Relaxed structures: Fm-3m ScSb(100) on Fm-3m Cu(111)

5 cells of ScSb(100) on 15 of Cu(111), with [031] along [3-41]; the film is strained by −0.1% and −3.9% in the plane and +0.9% along its normal. The learned potential PET-MAD placed the film on the substrate, for up to three pairs of terminations. DFT then relaxed up to 6 Å on each side of the interface, with the rest of the substrate held and the rest of the film rigid, and the same atoms of each slab alone.

The interface (90 Cu, 20 Sb and 20 Sc atoms), relaxed in r2SCAN+rVV10:
130
Lattice="-2.5239 8.7432 0 -8.8338 -2.1858 0 0 0 35.84" pbc="T T F"
Cu -7.571 -1.462 7.13
Cu -8.833 0.724 7.13
Cu -6.309 0.724 7.13
Cu -3.785 0.724 7.13
Cu -1.261 0.724 7.13
Cu -10.095 2.909 7.13
Cu -7.571 2.909 7.13
Cu -5.047 2.909 7.13
Cu -2.523 2.909 7.13
Cu -8.833 5.095 7.13
Cu -6.309 5.095 7.13
Cu -3.785 5.095 7.13
Cu -7.571 7.281 7.13
Cu -5.047 7.281 7.13
Cu -2.523 7.281 7.13
Cu -8.834 -0.734 9.157
Cu -6.31 -0.734 9.157
Cu -3.786 -0.734 9.157
Cu -7.572 1.452 9.157
Cu -5.048 1.452 9.157
Cu -2.524 1.452 9.157
Cu -8.834 3.638 9.157
Cu -6.31 3.638 9.157
Cu -3.786 3.638 9.157
Cu -1.262 3.638 9.157
Cu -10.096 5.823 9.157
Cu -7.572 5.824 9.157
Cu -5.048 5.824 9.157
Cu -2.524 5.824 9.157
Cu -3.786 8.009 9.157
Cu -8.829 -2.184 11.19
Cu -7.567 0.002 11.19
Cu -5.043 0.002 11.19
Cu -2.519 0.002 11.19
Cu -8.829 2.188 11.19
Cu -6.305 2.188 11.19
Cu -3.781 2.188 11.19
Cu -1.257 2.188 11.19
Cu -10.091 4.374 11.19
Cu -7.567 4.374 11.19
Cu -5.043 4.374 11.19
Cu -2.519 4.374 11.19
Cu -8.829 6.559 11.19
Cu -6.305 6.559 11.19
Cu -3.781 6.559 11.19
Cu -7.568 -1.454 13.22
Cu -8.826 0.747 13.246
Cu -6.309 0.733 13.232
Cu -3.782 0.742 13.22
Cu -1.262 0.721 13.217
Cu -8.822 5.087 13.236
Cu -6.294 5.1 13.236
Cu -3.761 5.089 13.25
Cu -7.566 7.276 13.217
Cu -5.037 7.282 13.232
Cu -2.521 7.28 13.236
Cu -10.075 2.92 13.254
Cu -7.551 2.923 13.261
Cu -5.027 2.931 13.26
Cu -2.515 2.927 13.263
Cu -8.844 -0.732 15.228
Cu -6.299 -0.744 15.238
Cu -3.789 -0.717 15.223
Cu -10.088 5.824 15.242
Cu -7.567 1.482 15.302
Cu -5.048 1.463 15.269
Cu -2.527 1.454 15.256
Cu -8.808 3.627 15.336
Cu -6.274 3.661 15.332
Cu -1.253 3.66 15.342
Cu -7.564 5.804 15.268
Cu -5.014 5.811 15.259
Cu -2.496 5.817 15.306
Cu -3.779 8.011 15.287
Cu -3.765 3.662 15.384
Cu -7.583 -0.03 17.207
Cu -6.285 6.553 17.197
Cu -5.073 -0.026 17.284
Cu -2.537 -0.027 17.302
Cu -1.265 2.113 17.285
Cu -3.783 2.151 17.306
Cu -10.076 4.381 17.31
Cu -11.326 6.548 17.295
Cu -8.79 6.561 17.281
Cu -3.768 6.587 17.293
Cu -6.293 2.146 17.364
Cu -7.573 4.39 17.392
Cu -8.816 2.156 17.479
Cu -5.039 4.379 17.501
Cu -2.506 4.361 17.551
Sb -4.061 0.211 19.648
Sb -1.05 2.876 19.702
Sb -6.876 3.266 19.682
Sb -3.873 5.835 19.713
Sb -9.72 6.31 19.657
Sc -1.212 -0.014 19.819
Sc -6.966 0.417 19.804
Sc -6.8 6.109 19.811
Sc -3.969 3.028 19.918
Sc -9.786 3.494 19.919
Sb -1.206 -0.012 22.729
Sc -4.104 0.202 22.677
Sb -7.003 0.426 22.72
Sc -1.072 2.83 22.692
Sc -6.882 3.267 22.685
Sc -3.861 5.888 22.695
Sb -6.765 6.107 22.722
Sc -9.665 6.332 22.679
Sb -3.978 3.044 22.778
Sb -9.787 3.488 22.778
Sb -4.108 0.206 25.612
Sb -1.079 2.829 25.612
Sb -6.884 3.266 25.612
Sb -3.855 5.889 25.612
Sb -9.661 6.326 25.612
Sc -1.204 -0.014 25.71
Sc -7.009 0.423 25.71
Sc -3.981 3.046 25.71
Sc -9.786 3.483 25.71
Sc -6.757 6.106 25.71
Sc -4.108 0.21 28.453
Sc -1.079 2.833 28.453
Sc -6.884 3.271 28.453
Sc -3.855 5.894 28.453
Sc -9.66 6.331 28.453
Sb -1.203 -0.01 28.793
Sb -7.008 0.427 28.793
Sb -3.98 3.05 28.793
Sb -9.785 3.487 28.793
Sb -6.756 6.11 28.793

The strained slab of Fm-3m ScSb(100) alone (20 Sb and 20 Sc atoms), relaxed in r2SCAN+rVV10:
40
Lattice="-2.5239 8.7432 0 -8.8338 -2.1858 0 0 0 22.4" pbc="T T F"
Sb -4.107 0.215 6.629
Sb -1.078 2.838 6.629
Sb -6.883 3.275 6.629
Sb -3.854 5.898 6.629
Sb -9.659 6.335 6.629
Sc -1.204 -0.004 6.925
Sc -7.009 0.433 6.925
Sc -3.981 3.056 6.925
Sc -9.786 3.494 6.925
Sc -6.757 6.117 6.925
Sc -4.108 0.212 9.653
Sc -1.079 2.835 9.653
Sc -6.884 3.272 9.653
Sc -3.855 5.895 9.653
Sc -9.66 6.332 9.653
Sb -1.205 -0.007 9.79
Sb -7.01 0.43 9.79
Sb -3.981 3.053 9.79
Sb -9.786 3.491 9.79
Sb -6.758 6.114 9.79
Sb -4.108 0.208 12.632
Sb -1.08 2.831 12.632
Sb -6.885 3.268 12.632
Sb -3.856 5.891 12.632
Sb -9.661 6.328 12.632
Sc -1.205 -0.012 12.73
Sc -7.01 0.425 12.73
Sc -3.981 3.048 12.73
Sc -9.786 3.485 12.73
Sc -6.758 6.108 12.73
Sc -4.108 0.212 15.473
Sc -1.08 2.835 15.473
Sc -6.885 3.273 15.473
Sc -3.856 5.896 15.473
Sc -9.661 6.333 15.473
Sb -1.204 -0.008 15.813
Sb -7.009 0.429 15.813
Sb -3.98 3.052 15.813
Sb -9.785 3.489 15.813
Sb -6.756 6.112 15.813
